Relaxed structures: P213 RuSi(100) on P2/c ZnWO4(010)

1 cell of RuSi(100) on 1 of ZnWO4(010), with [001] along [100]; the film is strained by +4.4% and −0.9% in the plane and −1.9% along its normal. The learned potential PET-MAD placed the film on the substrate, for up to three pairs of terminations. DFT then relaxed up to 6 Å on each side of the interface, with the rest of the substrate held and the rest of the film rigid, and the same atoms of each slab alone.

The interface (32 O, 20 Ru, 20 Si, 8 W and 8 Zn atoms), relaxed in r2SCAN+rVV10:
88
Lattice="4.661 0 0 0.0412 4.9081 0 0 0 57.6" pbc="T T F"
O 3.482 2.785 6.604
O 1.23 4.588 6.605
Zn 4.665 1.235 7.139
W 2.355 3.686 7.649
O 3.361 0.275 8.177
O 1.313 2.187 8.177
O 3.366 2.75 9.356
O 1.351 4.616 9.353
W 2.34 1.228 9.825
Zn 4.691 3.682 10.57
O 3.53 0.475 10.923
O 1.146 1.979 10.922
O 3.552 2.93 12.299
O 1.171 4.432 12.299
Zn 0.01 1.227 12.618
W 2.361 3.681 13.41
O 3.347 0.316 13.85
O 1.334 2.138 13.85
O 3.368 2.77 15.049
O 1.355 4.592 15.049
W 2.341 1.227 15.489
Zn 0.031 3.681 16.281
O 3.531 0.476 16.6
O 1.151 1.978 16.6
O 3.552 2.93 17.988
O 1.171 4.432 17.988
Zn 0.01 1.227 18.307
W 2.361 3.681 19.099
O 3.347 0.316 19.539
O 1.334 2.138 19.539
O 3.368 2.77 20.738
O 1.355 4.592 20.738
W 2.341 1.227 21.178
Zn 0.031 3.681 21.97
O 3.531 0.476 22.289
O 1.151 1.978 22.289
O 3.552 2.916 23.67
O 1.169 4.408 23.691
Zn 0.04 1.228 23.988
W 2.378 3.669 24.793
O 3.363 0.319 25.192
O 1.338 2.12 25.269
O 3.392 2.776 26.392
O 1.378 4.587 26.42
W 2.357 1.157 26.805
O 3.683 0.552 27.861
Zn 4.21 3.448 27.995
O 1.446 2.099 28.19
Ru 0.391 0.56 29.537
Si 1.497 3.149 29.663
Si 2.792 0.338 30.485
Ru 3.818 3.056 30.508
Ru 1.514 1.881 31.766
Si 0.498 4.53 31.863
Si 3.71 2.079 32.706
Ru 2.683 4.314 32.844
Ru 0.318 0.593 34.063
Si 1.37 2.822 34.178
Si 2.801 0.385 35.015
Ru 3.854 3.054 35.135
Ru 1.514 1.853 36.379
Si 0.495 4.525 36.493
Si 3.697 2.063 37.321
Ru 2.68 4.306 37.44
Ru 0.326 0.594 38.685
Si 1.379 2.835 38.797
Si 2.801 0.385 39.625
Ru 3.854 3.054 39.745
Ru 1.514 1.853 40.989
Si 0.495 4.525 41.103
Si 3.697 2.063 41.932
Ru 2.68 4.306 42.05
Ru 0.326 0.594 43.296
Si 1.379 2.835 43.408
Si 2.801 0.385 44.236
Ru 3.854 3.054 44.356
Ru 1.514 1.853 45.6
Si 0.495 4.525 45.714
Si 3.7 2.065 46.533
Ru 2.682 4.32 46.658
Ru 0.336 0.583 47.902
Si 1.397 2.814 47.993
Si 2.794 0.414 48.852
Ru 3.866 3.002 48.874
Ru 1.431 1.922 50.208
Si 0.591 4.51 50.308
Si 3.718 1.807 50.992
Ru 2.917 4.388 51.032

The slab of P2/c ZnWO4(010) alone (32 O, 8 W and 8 Zn atoms), relaxed in r2SCAN+rVV10:
48
Lattice="4.661 0 0 0.0412 4.9081 0 0 0 34.56" pbc="T T F"
O 3.482 2.785 6.589
O 1.23 4.588 6.59
Zn 4.665 1.235 7.125
W 2.355 3.686 7.635
O 3.361 0.275 8.162
O 1.313 2.187 8.162
O 3.366 2.75 9.341
O 1.351 4.616 9.339
W 2.34 1.228 9.81
Zn 4.691 3.682 10.555
O 3.53 0.475 10.908
O 1.146 1.979 10.907
O 3.552 2.93 12.284
O 1.171 4.432 12.284
Zn 0.01 1.227 12.603
W 2.361 3.681 13.395
O 3.347 0.316 13.835
O 1.334 2.138 13.835
O 3.368 2.77 15.034
O 1.355 4.592 15.034
W 2.341 1.227 15.474
Zn 0.031 3.681 16.266
O 3.531 0.476 16.585
O 1.151 1.978 16.585
O 3.552 2.93 17.973
O 1.171 4.432 17.973
Zn 0.01 1.227 18.292
W 2.361 3.681 19.084
O 3.347 0.316 19.524
O 1.334 2.138 19.524
O 3.368 2.77 20.723
O 1.355 4.592 20.723
W 2.341 1.227 21.163
Zn 0.031 3.681 21.955
O 3.531 0.476 22.274
O 1.151 1.978 22.274
O 3.551 2.926 23.655
O 1.176 4.435 23.656
Zn 0.013 1.227 24.003
W 2.363 3.68 24.757
O 3.351 0.297 25.226
O 1.337 2.156 25.226
O 3.39 2.727 26.4
O 1.341 4.633 26.401
W 2.345 1.226 26.923
Zn 0.035 3.679 27.443
O 3.471 0.334 27.976
O 1.22 2.117 27.976

The strained slab of P213 RuSi(100) alone (20 Ru and 20 Si atoms), relaxed in r2SCAN+rVV10:
40
Lattice="4.661 0 0 0.0412 4.9081 0 0 0 34.56" pbc="T T F"
Ru 0.565 0.351 6.55
Si 1.299 2.795 6.578
Si 2.907 0.401 7.293
Ru 3.726 2.959 7.428
Ru 1.503 1.81 8.754
Si 0.525 4.403 8.754
Si 3.702 2.014 9.627
Ru 2.684 4.239 9.755
Ru 0.308 0.505 10.982
Si 1.357 2.762 11.096
Si 2.788 0.303 11.928
Ru 3.841 2.972 12.048
Ru 1.501 1.772 13.292
Si 0.482 4.444 13.406
Si 3.685 1.981 14.235
Ru 2.668 4.224 14.353
Ru 0.313 0.512 15.599
Si 1.367 2.753 15.711
Si 2.788 0.303 16.539
Ru 3.841 2.972 16.659
Ru 1.501 1.772 17.903
Si 0.482 4.444 18.017
Si 3.685 1.981 18.845
Ru 2.668 4.224 18.964
Ru 0.313 0.512 20.21
Si 1.367 2.753 20.322
Si 2.788 0.303 21.15
Ru 3.841 2.972 21.27
Ru 1.501 1.772 22.514
Si 0.482 4.444 22.628
Si 3.688 1.983 23.446
Ru 2.669 4.238 23.571
Ru 0.324 0.501 24.816
Si 1.385 2.732 24.907
Si 2.781 0.332 25.766
Ru 3.854 2.92 25.788
Ru 1.418 1.841 27.121
Si 0.578 4.428 27.222
Si 3.705 1.725 27.906
Ru 2.905 4.307 27.945
